Relaxed surfaces of TaTiVO6 (P42nm)

Miller indices refer to the conventional cell with roughly a = 4.6 Å, c = 9.1 Å. A slab's termination, or an adsorbate's site, needn't be the most stable one. Unless it was free, the lattice is the bulk crystal's, which may come from another functional.

A (110) slab with O2H added as an adsorbate (1 H, 74 O, 12 Ta, 12 Ti and 12 V atoms, net moment 1 μB), relaxed in r2SCAN+U with the first 36 atoms held:
111
Lattice="9.048 0 0 0 13.1538 0 0 0 24.1236" pbc="T T F"
O 7.454 0.031 6.247
O 7.456 6.544 6.248
O 4.568 0.031 6.292
O 4.571 6.544 6.294
O 1.506 6.583 6.297
O 1.503 13.147 6.297
V 5.893 0.005 7.294
O 3.069 2.023 7.318
O 8.989 2.047 7.327
O 6.029 2.057 7.338
O 6.031 4.518 7.336
O 8.993 4.526 7.323
O 3.07 4.555 7.322
V 5.897 6.57 7.295
O 3.151 8.559 7.293
O 6.029 8.626 7.324
O 8.921 8.592 7.309
O 6.029 11.103 7.322
O 8.919 11.136 7.308
O 3.147 11.171 7.296
Ta 8.925 6.583 7.377
Ta 8.922 13.144 7.376
Ti 2.902 6.591 7.456
V 1.502 9.863 7.472
Ti 2.899 13.14 7.457
V 1.492 3.287 7.573
Ti 7.57 9.863 7.636
Ta 4.518 3.29 7.675
Ti 7.572 3.286 7.68
Ta 4.512 9.867 7.674
O 4.54 0.01 8.819
O 7.59 0.011 8.827
O 1.524 6.585 8.803
O 4.541 6.566 8.82
O 7.591 6.563 8.826
O 1.523 13.144 8.803
O 1.454 3.299 9.439
O 4.55 3.296 9.494
O 7.569 3.293 9.474
O 1.572 9.861 9.529
O 4.516 9.862 9.521
O 7.562 9.867 9.47
Ta 0.085 9.864 10.748
Ta 4.521 0.012 10.799
Ti 7.574 0.011 10.819
O 3.036 1.326 10.778
O 6.062 1.311 10.786
O 9.015 1.336 10.78
Ti 2.965 3.287 10.828
V 6.077 3.288 10.805
O 9.025 5.247 10.774
O 3.058 5.262 10.822
O 6.066 5.27 10.79
V 1.522 6.582 10.786
Ta 4.538 6.577 10.783
Ti 7.586 6.567 10.799
O 3.092 7.907 10.844
O 6.062 7.871 10.802
O 9.036 7.889 10.766
O 3.08 11.809 10.826
O 9.025 11.839 10.791
O 6.06 11.864 10.813
V 1.513 13.149 10.806
Ta 0.112 3.286 10.873
Ti 3.03 9.874 10.928
V 6.057 9.871 10.865
O 4.559 3.283 12.112
O 7.577 3.298 12.14
O 7.636 9.843 12.102
O 1.514 9.851 12.087
O 4.51 9.854 12.142
O 1.455 3.302 12.204
O 7.645 6.541 12.722
O 1.504 0.034 12.81
O 4.513 0.089 12.765
O 7.603 0.076 12.756
O 4.615 6.522 12.818
O 1.494 6.568 12.819
Ta 4.515 3.304 13.943
O 6.05 11.165 13.891
Ti 7.56 3.307 13.974
O 6.04 8.525 14.003
Ti 7.545 9.908 13.956
Ti 2.886 0.038 14.149
V 1.471 9.833 14.119
Ta 4.492 9.93 14.149
V 5.881 0.002 14.24
V 1.491 3.314 14.223
Ti 2.917 6.587 14.177
Ta 8.978 6.59 14.17
O 3.067 11.194 14.238
Ta 8.919 0.016 14.25
O 6.032 2.07 14.307
O 3.159 4.622 14.346
O 6.021 4.557 14.258
V 5.9 6.685 14.277
O 3.129 8.539 14.262
O 8.896 8.56 14.308
O 8.934 11.139 14.252
O 3.144 2.001 14.355
O 8.901 2.033 14.354
O 8.885 4.593 14.378
O 1.489 0.017 15.322
O 1.51 6.582 15.316
O 4.633 6.644 15.328
O 7.339 6.605 15.263
O 4.598 13.092 15.283
O 7.424 13.065 15.35
O 5.183 9.993 16.024
O 6.621 10.065 16.138
H 6.739 10.999 16.397

A (110) slab with O2H added as an adsorbate (1 H, 74 O, 12 Ta, 12 Ti and 12 V atoms, net moment 1 μB), relaxed in r2SCAN+U with the first 36 atoms held:
111
Lattice="9.048 0 0 0 13.1538 0 0 0 24.1236" pbc="T T F"
O 7.454 0.031 6.247
O 7.456 6.544 6.248
O 4.568 0.031 6.292
O 4.571 6.544 6.294
O 1.506 6.583 6.297
O 1.503 13.147 6.297
V 5.893 0.005 7.294
O 3.069 2.023 7.318
O 8.989 2.047 7.327
O 6.029 2.057 7.338
O 6.031 4.518 7.336
O 8.993 4.526 7.323
O 3.07 4.555 7.322
V 5.897 6.57 7.295
O 3.151 8.559 7.293
O 6.029 8.626 7.324
O 8.921 8.592 7.309
O 6.029 11.103 7.322
O 8.919 11.136 7.308
O 3.147 11.171 7.296
Ta 8.925 6.583 7.377
Ta 8.922 13.144 7.376
Ti 2.902 6.591 7.456
V 1.502 9.863 7.472
Ti 2.899 13.14 7.457
V 1.492 3.287 7.573
Ti 7.57 9.863 7.636
Ta 4.518 3.29 7.675
Ti 7.572 3.286 7.68
Ta 4.512 9.867 7.674
O 4.54 0.01 8.819
O 7.59 0.011 8.827
O 1.524 6.585 8.803
O 4.541 6.566 8.82
O 7.591 6.563 8.826
O 1.523 13.144 8.803
O 1.512 3.292 9.499
O 4.517 3.288 9.505
O 7.583 3.29 9.484
O 1.563 9.866 9.522
O 4.515 9.867 9.519
O 7.559 9.867 9.469
Ta 0.085 9.863 10.745
V 1.52 0.003 10.806
Ta 4.526 0.005 10.8
O 6.062 1.322 10.782
O 9.036 1.341 10.782
O 3.059 1.364 10.766
Ti 2.959 3.291 10.814
V 6.061 3.29 10.811
O 3.067 5.214 10.775
O 9.037 5.236 10.789
O 6.062 5.256 10.787
V 1.523 6.573 10.805
Ta 4.53 6.579 10.807
Ti 7.578 6.588 10.832
O 3.069 7.904 10.809
O 6.063 7.865 10.802
O 9.026 7.889 10.778
O 3.071 11.826 10.816
O 9.023 11.842 10.784
O 6.061 11.87 10.806
Ti 7.577 13.144 10.828
Ta 0.028 3.288 10.871
Ti 3.034 9.865 10.926
V 6.054 9.868 10.862
O 1.546 3.285 12.087
O 4.502 3.286 12.083
O 7.571 3.285 12.143
O 1.518 9.864 12.078
O 4.5 9.855 12.124
O 7.63 9.857 12.089
O 7.612 0.069 12.743
O 7.605 6.526 12.74
O 1.514 0.031 12.801
O 4.514 0.085 12.756
O 4.534 6.518 12.765
O 1.526 6.555 12.795
Ta 4.507 3.291 13.939
Ti 7.523 9.867 13.948
O 6.047 11.18 13.881
Ti 7.575 3.289 14.006
O 6.061 8.582 14.014
V 1.486 9.859 14.095
Ti 2.894 0.001 14.153
V 1.497 3.286 14.158
Ti 2.909 6.591 14.153
Ta 8.938 6.602 14.241
O 8.942 8.591 14.235
Ta 4.531 9.89 14.159
O 3.084 11.187 14.229
V 5.878 13.145 14.236
O 3.154 1.988 14.343
O 6.026 2.05 14.279
O 8.908 2.015 14.328
O 6.026 4.523 14.29
O 3.149 4.592 14.321
O 8.917 4.556 14.298
V 5.894 6.59 14.278
O 3.11 8.558 14.251
O 8.944 11.136 14.256
Ta 8.924 13.129 14.25
O 1.493 0.009 15.319
O 1.502 6.573 15.312
O 4.586 6.623 15.295
O 7.442 6.605 15.33
O 4.597 13.091 15.284
O 7.425 13.069 15.342
O 5.182 10.031 16.043
O 6.621 10.084 16.145
H 6.75 11.015 16.409

A (110) slab with O2H added as an adsorbate (1 H, 74 O, 12 Ta, 12 Ti and 12 V atoms, net moment 1 μB), relaxed in r2SCAN+U with the first 36 atoms held:
111
Lattice="9.048 0 0 0 13.1538 0 0 0 24.1236" pbc="T T F"
O 7.454 0.031 6.247
O 7.456 6.544 6.248
O 4.568 0.031 6.292
O 4.571 6.544 6.294
O 1.506 6.583 6.297
O 1.503 13.147 6.297
V 5.893 0.005 7.294
O 3.069 2.023 7.318
O 8.989 2.047 7.327
O 6.029 2.057 7.338
O 6.031 4.518 7.336
O 8.993 4.526 7.323
O 3.07 4.555 7.322
V 5.897 6.57 7.295
O 3.151 8.559 7.293
O 6.029 8.626 7.324
O 8.921 8.592 7.309
O 6.029 11.103 7.322
O 8.919 11.136 7.308
O 3.147 11.171 7.296
Ta 8.925 6.583 7.377
Ta 8.922 13.144 7.376
Ti 2.902 6.591 7.456
V 1.502 9.863 7.472
Ti 2.899 13.14 7.457
V 1.492 3.287 7.573
Ti 7.57 9.863 7.636
Ta 4.518 3.29 7.675
Ti 7.572 3.286 7.68
Ta 4.512 9.867 7.674
O 4.54 0.01 8.819
O 7.59 0.011 8.827
O 1.524 6.585 8.803
O 4.541 6.566 8.82
O 7.591 6.563 8.826
O 1.523 13.144 8.803
O 1.453 3.294 9.437
O 4.554 3.286 9.497
O 7.573 3.295 9.483
O 1.563 9.863 9.523
O 4.516 9.861 9.521
O 7.56 9.87 9.47
Ta 0.088 9.859 10.744
Ta 4.515 0.011 10.796
O 3.031 1.331 10.779
O 6.061 1.314 10.786
O 9.023 1.349 10.781
Ta 0.082 3.285 10.832
Ti 2.975 3.292 10.821
V 6.07 3.288 10.815
O 3.052 5.238 10.791
O 9.033 5.242 10.79
O 6.062 5.26 10.792
V 1.511 6.578 10.8
Ta 4.521 6.57 10.805
Ti 7.562 6.58 10.83
O 3.067 7.9 10.813
O 6.063 7.864 10.811
O 9.016 7.886 10.782
O 3.083 11.81 10.823
O 9.025 11.844 10.79
O 6.06 11.87 10.819
V 1.513 13.144 10.804
Ti 7.566 13.152 10.825
Ti 3.037 9.865 10.934
V 6.055 9.868 10.864
O 4.556 3.283 12.128
O 7.576 3.292 12.147
O 4.506 9.845 12.136
O 1.515 9.86 12.081
O 7.632 9.855 12.094
O 1.463 3.281 12.205
O 1.512 0.025 12.805
O 4.51 0.104 12.765
O 7.618 0.089 12.752
O 4.535 6.511 12.777
O 7.618 6.506 12.753
O 1.532 6.564 12.807
Ti 7.523 9.868 13.948
O 6.051 11.187 13.888
Ta 4.519 3.291 13.957
Ti 7.582 3.291 13.976
O 6.067 8.579 14.034
V 1.494 3.285 14.09
Ti 2.903 6.607 14.144
V 1.49 9.865 14.105
Ti 2.892 13.137 14.145
Ta 8.945 6.616 14.243
Ta 4.534 9.886 14.168
O 3.102 11.199 14.23
V 5.88 13.15 14.235
O 3.077 2.029 14.335
O 8.974 2.045 14.331
O 6.037 2.054 14.289
O 6.035 4.515 14.297
O 8.993 4.522 14.312
O 3.081 4.554 14.309
V 5.895 6.583 14.285
O 3.123 8.554 14.266
O 8.932 8.587 14.255
O 8.934 11.145 14.264
Ta 8.929 13.119 14.25
O 1.498 0 15.319
O 1.51 6.579 15.316
O 4.586 6.59 15.302
O 7.456 6.57 15.336
O 4.594 13.126 15.284
O 7.429 13.093 15.345
O 5.178 10.044 16.054
O 6.617 10.114 16.157
H 6.734 11.057 16.384

A (110) slab with O2H added as an adsorbate (1 H, 74 O, 12 Ta, 12 Ti and 12 V atoms, net moment 3 μB), relaxed in r2SCAN+U with the first 36 atoms held:
111
Lattice="9.048 0 0 0 13.1538 0 0 0 24.1236" pbc="T T F"
O 7.454 0.031 6.247
O 7.456 6.544 6.248
O 4.568 0.031 6.292
O 4.571 6.544 6.294
O 1.506 6.583 6.297
O 1.503 13.147 6.297
V 5.893 0.005 7.294
O 3.069 2.023 7.318
O 8.989 2.047 7.327
O 6.029 2.057 7.338
O 6.031 4.518 7.336
O 8.993 4.526 7.323
O 3.07 4.555 7.322
V 5.897 6.57 7.295
O 3.151 8.559 7.293
O 6.029 8.626 7.324
O 8.921 8.592 7.309
O 6.029 11.103 7.322
O 8.919 11.136 7.308
O 3.147 11.171 7.296
Ta 8.925 6.583 7.377
Ta 8.922 13.144 7.376
Ti 2.902 6.591 7.456
V 1.502 9.863 7.472
Ti 2.899 13.14 7.457
V 1.492 3.287 7.573
Ti 7.57 9.863 7.636
Ta 4.518 3.29 7.675
Ti 7.572 3.286 7.68
Ta 4.512 9.867 7.674
O 4.54 0.01 8.819
O 7.59 0.011 8.827
O 1.524 6.585 8.803
O 4.541 6.566 8.82
O 7.591 6.563 8.826
O 1.523 13.144 8.803
O 1.45 3.291 9.44
O 4.557 3.29 9.494
O 7.569 3.291 9.475
O 1.573 9.867 9.533
O 4.527 9.869 9.524
O 7.555 9.869 9.475
Ta 0.064 9.863 10.712
Ta 4.524 0.011 10.798
Ti 7.58 0.016 10.819
O 3.042 1.321 10.779
O 6.065 1.306 10.795
O 9.015 1.333 10.783
Ti 2.969 3.293 10.822
V 6.078 3.292 10.807
O 9.019 5.248 10.792
O 3.05 5.257 10.79
O 6.065 5.275 10.801
V 1.524 6.583 10.804
Ta 4.528 6.577 10.805
Ti 7.58 6.567 10.826
O 3.077 7.929 10.809
O 6.064 7.879 10.805
O 9.037 7.9 10.775
O 3.081 11.803 10.819
O 9.034 11.834 10.784
O 6.062 11.859 10.811
V 1.519 13.148 10.806
Ta 0.112 3.29 10.873
Ti 3.063 9.867 10.9
V 6.057 9.871 10.884
O 4.563 3.287 12.116
O 7.575 3.288 12.141
O 1.516 9.866 12.097
O 4.5 9.853 12.15
O 7.649 9.856 12.107
O 1.462 3.284 12.195
O 1.517 0.017 12.813
O 4.516 0.069 12.767
O 7.625 0.051 12.756
O 4.533 6.545 12.776
O 1.529 6.574 12.804
O 7.62 6.553 12.751
Ta 4.524 3.293 13.948
O 6.054 11.173 13.882
Ti 7.576 3.293 13.978
O 6.07 8.598 14.027
V 1.48 9.86 13.994
Ti 7.528 9.87 13.957
Ti 2.894 0.026 14.156
V 1.505 3.288 14.208
Ti 2.907 6.568 14.154
Ta 8.942 6.578 14.243
O 9.002 8.622 14.242
Ta 4.526 9.894 14.169
O 3.029 11.153 14.239
V 5.883 13.139 14.234
Ta 8.932 0.002 14.252
O 6.038 2.045 14.293
O 6.037 4.532 14.303
O 3.159 4.603 14.334
O 8.919 4.567 14.327
V 5.895 6.602 14.282
O 3.047 8.603 14.263
O 9.012 11.11 14.255
O 3.163 1.981 14.356
O 8.906 2.01 14.358
O 1.503 0.017 15.326
O 1.511 6.569 15.318
O 7.451 6.645 15.332
O 4.585 6.663 15.297
O 7.437 13.022 15.347
O 4.603 13.058 15.284
O 5.186 10.046 16.041
O 6.622 10.12 16.15
H 6.739 11.066 16.369

A (110) slab with O2H added as an adsorbate (1 H, 74 O, 12 Ta, 12 Ti and 12 V atoms, net moment 3 μB), relaxed in r2SCAN+U with the first 36 atoms held:
111
Lattice="9.048 0 0 0 13.1538 0 0 0 24.1236" pbc="T T F"
O 7.454 0.031 6.247
O 7.456 6.544 6.248
O 4.568 0.031 6.292
O 4.571 6.544 6.294
O 1.506 6.583 6.297
O 1.503 13.147 6.297
V 5.893 0.005 7.294
O 3.069 2.023 7.318
O 8.989 2.047 7.327
O 6.029 2.057 7.338
O 6.031 4.518 7.336
O 8.993 4.526 7.323
O 3.07 4.555 7.322
V 5.897 6.57 7.295
O 3.151 8.559 7.293
O 6.029 8.626 7.324
O 8.921 8.592 7.309
O 6.029 11.103 7.322
O 8.919 11.136 7.308
O 3.147 11.171 7.296
Ta 8.925 6.583 7.377
Ta 8.922 13.144 7.376
Ti 2.902 6.591 7.456
V 1.502 9.863 7.472
Ti 2.899 13.14 7.457
V 1.492 3.287 7.573
Ti 7.57 9.863 7.636
Ta 4.518 3.29 7.675
Ti 7.572 3.286 7.68
Ta 4.512 9.867 7.674
O 4.54 0.01 8.819
O 7.59 0.011 8.827
O 1.524 6.585 8.803
O 4.541 6.566 8.82
O 7.591 6.563 8.826
O 1.523 13.144 8.803
O 1.451 3.287 9.44
O 4.562 3.287 9.493
O 7.57 3.287 9.475
O 1.585 9.862 9.535
O 4.499 9.862 9.522
O 7.559 9.863 9.473
Ta 0.097 9.865 10.709
Ta 4.528 0.006 10.808
Ti 7.575 0.007 10.822
O 3.053 1.319 10.786
O 6.077 1.303 10.796
O 9.008 1.33 10.791
Ti 2.976 3.29 10.819
V 6.086 3.287 10.807
O 9.008 5.245 10.78
O 3.055 5.254 10.784
O 6.073 5.272 10.792
V 1.513 6.577 10.793
Ta 4.532 6.568 10.797
Ti 7.578 6.567 10.825
O 3.078 7.922 10.838
O 6.065 7.875 10.798
O 9.024 7.9 10.779
V 6.054 9.867 10.846
O 3.085 11.798 10.84
O 9.032 11.829 10.774
O 6.067 11.854 10.791
V 1.518 13.147 10.802
Ta 0.113 3.285 10.874
Ti 3.062 9.861 10.953
O 4.578 3.29 12.111
O 1.484 9.865 12.101
O 4.562 9.867 12.137
O 7.617 9.874 12.11
O 1.466 3.291 12.188
O 7.584 3.297 12.151
O 1.513 0.057 12.787
O 4.585 0.06 12.773
O 1.487 6.482 12.778
O 4.577 6.511 12.77
O 7.61 6.57 12.774
O 7.618 13.134 12.768
Ta 4.532 3.294 13.944
O 3.049 8.545 13.86
Ti 7.594 9.858 13.907
Ti 7.59 3.292 13.988
Ti 2.919 6.569 14.046
O 3.102 11.203 14.019
Ti 2.929 0.015 14.109
V 1.563 9.867 14.081
Ta 8.968 0.005 14.238
V 1.519 3.291 14.195
Ta 8.949 6.574 14.247
O 6.082 8.625 14.221
O 8.982 8.61 14.236
Ta 4.514 9.858 14.165
O 0.009 11.094 14.248
O 6.065 11.098 14.244
O 3.175 1.986 14.326
O 8.934 2.01 14.329
O 6.057 2.053 14.306
O 6.048 4.533 14.322
O 3.163 4.604 14.314
V 5.906 6.584 14.322
V 5.921 13.145 14.317
O 8.938 4.567 14.366
O 1.556 6.69 15.286
O 4.553 6.677 15.281
O 1.544 13.132 15.294
O 4.584 13.095 15.297
O 7.482 13.096 15.348
O 7.464 6.617 15.36
O 3.814 9.647 16.043
O 2.363 9.586 16.081
H 2.223 8.659 16.357

A (110) slab (72 O, 12 Ta, 12 Ti and 12 V atoms, net moment 2 μB), relaxed in r2SCAN+U with the first 36 atoms held:
108
Lattice="9.048 0 0 0 13.1538 0 0 0 24.1236" pbc="T T F"
O 7.454 0.031 6.247
O 7.456 6.544 6.248
O 4.568 0.031 6.292
O 4.571 6.544 6.294
O 1.506 6.583 6.297
O 1.503 13.147 6.297
V 5.893 0.005 7.294
O 3.069 2.023 7.318
O 8.989 2.047 7.327
O 6.029 2.057 7.338
O 6.031 4.518 7.336
O 8.993 4.526 7.323
O 3.07 4.555 7.322
V 5.897 6.57 7.295
O 3.151 8.559 7.293
O 6.029 8.626 7.324
O 8.921 8.592 7.309
O 6.029 11.103 7.322
O 8.919 11.136 7.308
O 3.147 11.171 7.296
Ta 8.925 6.583 7.377
Ta 8.922 13.144 7.376
Ti 2.902 6.591 7.456
V 1.502 9.863 7.472
Ti 2.899 13.14 7.457
V 1.492 3.287 7.573
Ti 7.57 9.863 7.636
Ta 4.518 3.29 7.675
Ti 7.572 3.286 7.68
Ta 4.512 9.867 7.674
O 4.54 0.01 8.819
O 7.59 0.011 8.827
O 1.524 6.585 8.803
O 4.541 6.566 8.82
O 7.591 6.563 8.826
O 1.523 13.144 8.803
O 1.448 3.287 9.44
O 4.554 3.287 9.494
O 7.569 3.288 9.475
O 1.53 9.864 9.521
O 4.513 9.864 9.514
O 7.578 9.865 9.468
Ta 4.523 0.004 10.812
Ti 7.572 0.012 10.832
O 3.049 1.316 10.801
O 6.061 1.3 10.803
O 9.013 1.326 10.801
Ti 2.969 3.291 10.82
V 6.075 3.288 10.804
O 9.016 5.249 10.799
O 3.05 5.259 10.799
O 6.063 5.275 10.801
V 1.519 6.584 10.815
Ta 4.524 6.575 10.811
Ti 7.573 6.558 10.833
O 3.079 7.931 10.804
O 6.06 7.884 10.797
O 9.024 7.901 10.799
Ta 0.044 9.863 10.8
Ti 2.945 9.867 10.806
V 6.066 9.865 10.8
O 3.08 11.798 10.802
O 6.061 11.846 10.795
O 9.026 11.829 10.798
V 1.518 13.144 10.815
Ta 0.108 3.286 10.872
O 4.564 3.289 12.111
O 7.571 3.289 12.132
O 1.526 9.865 12.078
O 4.513 9.867 12.081
O 7.579 9.866 12.12
O 1.461 3.289 12.187
O 4.549 0.002 12.786
O 7.59 0 12.768
O 1.524 6.577 12.81
O 4.548 6.569 12.786
O 7.591 6.572 12.766
O 1.524 13.149 12.811
Ta 4.519 3.288 13.943
Ta 4.513 9.866 13.927
Ti 7.576 3.285 13.969
Ti 7.58 9.862 13.963
V 1.507 9.865 14.127
Ti 2.913 0.007 14.168
V 1.509 3.289 14.19
Ti 2.914 6.57 14.166
Ta 8.936 0.002 14.251
O 3.156 1.975 14.326
O 6.036 2.049 14.289
O 8.923 2.015 14.313
O 6.038 4.524 14.294
O 3.154 4.599 14.327
O 8.92 4.559 14.315
V 5.899 6.577 14.326
Ta 8.938 6.569 14.251
O 3.154 8.556 14.302
O 6.033 8.627 14.265
O 8.927 8.594 14.276
O 6.034 11.098 14.272
O 8.925 11.133 14.285
O 3.152 11.172 14.305
V 5.899 13.149 14.326
O 1.503 6.582 15.324
O 4.578 6.585 15.328
O 1.504 13.147 15.324
O 4.579 13.143 15.328
O 7.453 6.59 15.361
O 7.453 13.142 15.362
